Relaxed structures: RbTlC2O6

One point defect at a time was put into RbTlC2O6: C vacancy; Tl interstitial; H interstitial. The perfect cell has 30 atoms. Its lattice was held, and the atoms relaxed.

RbTlC2O6 (R-3), relaxed in HSE06:
{"group": "R-3", "cell": {"a": 5.058, "c": 20.166}, "sites": [["C", "6c", 0, 0, 0.2285], ["O", "18f", 0.0223, 0.2634, 0.2302], ["Rb", "3a", 0, 0, 0], ["Tl", "3b", 0, 0, 0.5]]}

RbTlC2O6 (R-3), relaxed in PBEsol:
{"group": "R-3", "cell": {"a": 5.059, "c": 19.997}, "sites": [["C", "6c", 0, 0, 0.2287], ["O", "18f", 0.0101, 0.2599, 0.2305], ["Rb", "3a", 0, 0, 0], ["Tl", "3b", 0, 0, 0.5]]}

RbTlC2O6 (R-3), relaxed in r2SCAN+D4:
{"group": "R-3", "cell": {"a": 5.037, "c": 20.065}, "sites": [["C", "6c", 0, 0, 0.2287], ["O", "18f", 0.0123, 0.7512, 0.2305], ["Rb", "3a", 0, 0, 0], ["Tl", "3b", 0, 0, 0.5]]}

A neutral C vacancy in RbTlC2O6 (R-3), 30-atom cell, relaxed in HSE06:
29
Lattice="-2.5292 1.4603 6.7221 7.5877 -4.3808 0 0 8.7615 0" pbc="T T T"
Rb 5.015 -0.085 0.043
Rb 2.376 4.474 0.077
Rb 0.004 8.646 0.064
O 1.087 6.427 1.806
O 2.126 0.379 1.94
O -0.261 4.598 1.861
O 6.358 -2.812 2.017
O 4.298 -1.989 2.004
O 4.614 4.575 2.01
C 2.661 1.515 2.138
O 3.963 1.591 2.132
C 5.094 5.777 2.05
O 1.983 2.579 2.263
O -0.136 5.921 2.27
Tl 2.454 7.267 3.303
Tl -0.03 3.02 3.364
Tl 4.869 2.981 3.54
O 3.676 -0.057 4.521
C -0.073 0.067 4.549
O -1.364 8.761 4.539
O 5.663 -1.05 4.619
C 4.955 0.007 4.562
O 0.479 1.222 4.597
O 5.532 1.159 4.637
O 0.624 7.772 4.612
O 3.052 5.585 4.666
O 1.199 4.359 4.772
C 2.465 4.451 4.76
O 3.195 3.399 4.925

A neutral C vacancy in RbTlC2O6 (R-3), 30-atom cell, relaxed in PBEsol:
29
Lattice="-2.5297 1.4605 6.6657 7.589 -4.3815 0 0 8.763 0" pbc="T T T"
Rb 5.002 -0.089 0.047
Rb 2.376 4.464 0.085
Rb 0.01 8.673 0.072
O 1.066 6.46 1.723
O -0.256 4.589 1.773
O 2.088 0.389 1.92
O 6.371 -2.881 2.022
O 4.348 -1.931 1.999
O 4.531 4.606 2.014
C 2.663 1.516 2.117
O 3.976 1.551 2.106
C 5.09 5.784 2.052
O -0.172 5.934 2.117
O 2.014 2.612 2.241
Tl 2.46 7.266 3.298
Tl -0.024 3.009 3.356
Tl 4.868 2.982 3.529
C -0.079 0.046 4.527
O 3.683 0.006 4.518
C 4.972 0.004 4.537
O -1.381 8.82 4.531
O 5.633 -1.094 4.619
O 5.625 1.129 4.56
O 0.544 1.174 4.582
O 3.131 5.566 4.648
O 0.557 7.701 4.565
O 1.19 4.45 4.718
C 2.469 4.46 4.726
O 3.135 3.355 4.891

A neutral C vacancy in RbTlC2O6 (R-3), 30-atom cell, relaxed in r2SCAN:
29
Lattice="-2.5241 1.4573 6.7199 7.5723 -4.3719 0 0 8.7438 0" pbc="T T T"
Rb 4.989 -0.096 0.042
Rb 2.366 4.457 0.095
Rb -0.026 8.606 0.085
O -0.299 4.592 1.833
O 1.063 6.441 1.771
O 2.082 0.394 1.949
O 6.362 -2.827 2.024
O 4.309 -1.958 2.007
O 4.582 4.573 1.996
C 2.653 1.518 2.147
O 3.963 1.556 2.125
C 5.088 5.771 2.05
O -0.188 5.939 2.202
O 2.006 2.607 2.286
Tl 2.444 7.252 3.318
Tl -0.032 3.021 3.386
Tl 4.881 2.965 3.538
O 3.67 -0.012 4.536
O -1.372 8.795 4.545
C 4.955 -0.007 4.571
C -0.074 0.06 4.557
O 5.595 1.121 4.608
O 0.531 1.192 4.605
O 3.128 5.554 4.643
O 0.575 7.709 4.614
O 5.619 -1.097 4.652
C 2.482 4.446 4.748
O 1.206 4.423 4.752
O 3.163 3.358 4.925

A neutral C vacancy in RbTlC2O6 (R-3), 30-atom cell, relaxed in r2SCAN+D4:
29
Lattice="-2.5185 1.454 6.6882 7.5554 -4.3621 0 0 8.7242 0" pbc="T T T"
Rb 4.977 -0.095 0.054
Rb 7.505 4.204 0.1
Rb 2.368 4.461 0.112
O -0.314 4.59 1.832
O 1.05 6.435 1.764
O 2.068 0.398 1.94
O 6.352 -2.793 1.996
O 4.276 -1.979 1.971
O 4.612 4.54 1.952
C 5.083 5.752 2.016
C 2.644 1.519 2.139
O 3.954 1.551 2.117
O -0.2 5.937 2.201
O 2.002 2.611 2.281
Tl 2.435 7.237 3.304
Tl -0.033 3.021 3.378
Tl 4.882 2.956 3.523
O 3.656 -0.01 4.518
C -0.071 0.066 4.539
O -1.369 8.789 4.519
O 5.597 -1.11 4.628
C 4.942 -0.014 4.552
O 5.589 1.108 4.592
O 0.54 1.194 4.586
O 3.138 5.534 4.601
O 0.571 7.691 4.601
O 1.209 4.418 4.741
C 2.484 4.433 4.726
O 3.161 3.344 4.908

A neutral Tl interstitial in RbTlC2O6 (R-3), 30-atom cell, spin-polarized, relaxed in HSE06:
31
Lattice="-2.5292 1.4603 6.7221 7.5877 -4.3808 0 0 8.7615 0" pbc="T T T"
Rb 0.181 8.559 0.041
Rb 5.015 0.36 0.125
Rb 2.195 3.989 0.065
O 1.081 6.065 1.432
O 6.595 2.341 1.784
C -0.118 5.78 1.801
O 1.873 0.547 1.999
O -0.455 4.576 2.038
O 3.745 1.717 2.058
O 4.549 4.803 2.143
C 5.258 -2.898 2.246
O 4.716 -1.744 2.173
C 2.474 1.639 2.202
O 6.534 -2.973 2.307
O 1.828 2.72 2.444
Tl 2.521 7.205 2.869
Tl 5.075 2.937 3.339
Tl -0.016 2.918 3.592
O 5.777 1.148 4.464
O 0.537 7.609 4.454
C 5.133 0.06 4.638
O -1.383 8.689 4.612
C -0.101 8.699 4.626
O 3.874 0.02 4.67
O 3.338 3.249 4.73
C 2.601 4.292 4.749
O 3.123 5.45 4.674
O 0.502 1.036 4.891
O -1.755 3.365 4.872
O 1.33 4.167 4.935
Tl 2.38 7.355 6.086

A neutral Tl interstitial in RbTlC2O6 (R-3), 30-atom cell, spin-polarized, relaxed in PBEsol:
31
Lattice="-2.5297 1.4605 6.6657 7.589 -4.3815 0 0 8.763 0" pbc="T T T"
Rb 5.02 0.338 0.12
Rb 2.237 4.018 0.053
Rb 0.201 8.567 0.063
O 1.094 6.032 1.426
O 6.602 2.36 1.728
C -0.126 5.77 1.77
O 3.727 1.656 2.032
O -0.505 4.566 1.994
O 4.728 -1.728 2.143
O 1.786 0.561 2.075
O 4.508 4.805 2.087
C 5.247 -2.905 2.205
C 2.449 1.638 2.206
O 6.531 -3.011 2.264
O 1.85 2.766 2.411
Tl 2.517 7.208 2.878
Tl 5.076 2.931 3.296
Tl -0.02 2.917 3.565
O 5.839 1.129 4.4
O 0.495 7.569 4.46
O 3.868 0.091 4.648
C 5.138 0.07 4.604
O 3.221 5.44 4.635
O -1.397 8.738 4.569
C -0.105 8.695 4.61
O 3.31 3.213 4.68
C 2.626 4.303 4.7
O 0.538 1.019 4.878
O -1.797 3.339 4.852
O 1.341 4.25 4.874
Tl 2.419 7.353 6.016

A neutral Tl interstitial in RbTlC2O6 (R-3), 30-atom cell, spin-polarized, relaxed in r2SCAN:
31
Lattice="-2.5241 1.4573 6.7199 7.5723 -4.3719 0 0 8.7438 0" pbc="T T T"
Rb 4.987 0.339 0.135
Rb 2.124 3.921 0.095
Rb 0.143 8.561 0.059
O 1.085 6.108 1.337
O 6.552 2.303 1.728
C -0.103 5.768 1.722
O -0.38 4.537 1.94
O 1.799 0.582 2.062
O 3.741 1.646 2.121
O 4.527 4.81 2.117
C 5.264 -2.886 2.234
O 4.751 -1.71 2.194
O 6.545 -2.988 2.282
C 2.464 1.637 2.274
O 1.885 2.758 2.541
Tl 2.517 7.183 2.856
Tl 5.078 2.935 3.344
Tl -0.021 2.936 3.606
O 5.814 1.086 4.39
O 0.461 7.557 4.365
C 5.119 0.04 4.641
O -1.403 8.734 4.6
C -0.114 8.68 4.592
O 3.859 0.048 4.734
O 3.171 5.468 4.662
O 3.363 3.26 4.799
C 2.63 4.312 4.783
O 0.547 0.998 4.885
O -1.783 3.307 4.888
O 1.352 4.212 4.981
Tl 2.275 7.325 6.06

A neutral Tl interstitial in RbTlC2O6 (R-3), 30-atom cell, spin-polarized, relaxed in r2SCAN+D4:
31
Lattice="-2.5185 1.454 6.6882 7.5554 -4.3621 0 0 8.7242 0" pbc="T T T"
Rb 4.959 0.335 0.137
Rb 2.101 3.881 0.118
Rb 0.093 8.532 0.052
O 1.079 6.101 1.304
O 6.524 2.276 1.714
C -0.103 5.747 1.695
O -0.358 4.508 1.907
O 1.786 0.612 1.991
O 3.745 1.623 2.148
O 4.521 4.794 2.105
C 5.256 -2.882 2.229
O 4.746 -1.705 2.193
O 6.538 -2.982 2.275
C 2.465 1.641 2.271
O 1.908 2.761 2.578
Tl 2.501 7.192 2.809
Tl 5.068 2.926 3.347
Tl -0.022 2.945 3.594
O 0.452 7.534 4.279
O 5.812 1.069 4.368
C -0.104 8.66 4.538
C 5.11 0.032 4.639
O 3.144 5.48 4.609
O -1.391 8.722 4.584
O 3.854 0.052 4.756
O 0.574 0.985 4.828
O 3.385 3.286 4.83
C 2.628 4.319 4.777
O -1.779 3.286 4.88
O 1.354 4.2 4.989
Tl 2.227 7.305 6.023

A neutral H interstitial in RbTlC2O6 (R-3), 30-atom cell, spin-polarized, relaxed in HSE06:
31
Lattice="-2.5292 1.4603 6.7221 7.5877 -4.3808 0 0 8.7615 0" pbc="T T T"
Rb 2.403 4.157 0.046
Rb 0.022 0.033 0.106
Rb 4.997 0.128 0.123
O 4.069 -2.075 1.749
H 3.194 6.259 1.732
O 4.681 4.557 1.802
C 5.044 5.76 1.848
O 6.209 -2.57 1.88
O -0.435 4.685 2.023
C 0.103 5.854 2.105
O 1.368 5.993 2.074
O -0.652 6.894 2.14
O 1.926 0.386 2.191
C 2.489 1.514 2.23
O 3.775 1.601 2.165
O 1.797 2.603 2.227
Tl 5.084 2.9 3.398
Tl -0.002 3.011 3.432
Tl 2.281 -1.295 3.915
O -1.471 8.947 4.416
O 5.813 1.136 4.539
O 5.759 -1.075 4.625
C 5.143 0.056 4.711
O 3.26 3.232 4.654
C 2.597 4.333 4.698
O 3.216 5.441 4.746
C -0.243 0.174 4.773
O 0.42 1.275 4.778
O 1.316 4.295 4.771
O 3.923 0.078 5.035
O 0.321 7.869 5.178

A neutral H interstitial in RbTlC2O6 (R-3), 30-atom cell, spin-polarized, relaxed in PBEsol:
31
Lattice="-2.5297 1.4605 6.6657 7.589 -4.3815 0 0 8.763 0" pbc="T T T"
Rb 2.406 4.169 0.041
Rb 0.005 0.046 0.111
Rb 4.989 0.084 0.152
O 4.681 4.544 1.738
O 6.188 -2.537 1.79
O 4.018 -2.083 1.76
C 5.019 5.766 1.801
H 3.125 6.234 1.78
O -0.429 4.708 1.958
C 0.147 5.864 2.091
O 1.429 5.956 2.09
O -0.571 6.937 2.147
O 1.877 0.392 2.191
C 2.492 1.505 2.225
O 3.79 1.534 2.178
O 1.843 2.629 2.201
Tl 5.095 2.909 3.379
Tl -0.012 3.004 3.383
Tl 2.287 -1.285 3.919
O -1.48 9.027 4.339
O 5.887 1.102 4.46
O 5.707 -1.117 4.563
O 3.224 3.189 4.632
C 5.154 0.056 4.652
C -0.253 0.192 4.734
O 1.303 4.329 4.734
C 2.593 4.322 4.663
O 3.259 5.414 4.7
O 0.459 1.274 4.758
O 3.932 0.148 4.997
O 0.257 7.858 5.153

A neutral H interstitial in RbTlC2O6 (R-3), 30-atom cell, spin-polarized, relaxed in r2SCAN:
31
Lattice="-2.5241 1.4573 6.7199 7.5723 -4.3719 0 0 8.7438 0" pbc="T T T"
Rb -0.001 0.003 0.092
Rb 2.375 4.146 0.056
Rb 4.954 0.08 0.156
O 4.73 4.533 1.713
O 6.206 -2.513 1.785
O 4.038 -2.09 1.816
C 5.05 5.752 1.805
H 3.174 6.195 1.822
O -0.433 4.69 1.981
C 0.131 5.848 2.121
O 1.406 5.952 2.12
O 1.873 0.399 2.208
O 3.781 1.536 2.215
O -0.595 6.912 2.183
C 2.485 1.506 2.262
O 1.844 2.631 2.266
Tl 5.075 2.906 3.41
Tl -0.022 3.003 3.416
Tl 2.244 -1.284 3.955
O -1.475 9.025 4.319
O 5.861 1.097 4.491
O 5.691 -1.116 4.595
O 3.268 5.401 4.629
C 5.134 0.052 4.686
O 3.239 3.188 4.698
C 2.6 4.314 4.678
C -0.272 0.208 4.769
O 0.445 1.283 4.795
O 1.318 4.32 4.775
O 3.918 0.138 5.033
O 0.208 7.865 5.229

A neutral H interstitial in RbTlC2O6 (R-3), 30-atom cell, spin-polarized, relaxed in r2SCAN+D4:
31
Lattice="-2.5185 1.454 6.6882 7.5554 -4.3621 0 0 8.7242 0" pbc="T T T"
Rb 0.009 0.003 0.097
Rb 2.362 4.129 0.06
Rb 4.944 0.076 0.161
O 4.72 4.524 1.693
O 6.193 -2.502 1.764
O 4.027 -2.079 1.813
C 5.037 5.743 1.789
H 3.16 6.19 1.811
O -0.42 4.678 1.956
C 0.139 5.836 2.104
O 1.414 5.942 2.11
O 1.875 0.383 2.204
O 3.776 1.53 2.202
O -0.587 6.898 2.17
C 2.481 1.493 2.253
O 1.835 2.614 2.253
Tl 5.065 2.903 3.392
Tl -0.026 2.994 3.398
Tl 2.232 -1.288 3.955
O -1.472 9.015 4.288
O 5.853 1.091 4.462
O 5.668 -1.119 4.571
O 3.268 5.388 4.61
C 5.118 0.052 4.658
O 3.228 3.176 4.678
O 1.312 4.317 4.749
C 2.595 4.304 4.657
C -0.275 0.213 4.757
O 0.445 1.285 4.786
O 3.903 0.148 5.002
O 0.193 7.852 5.23
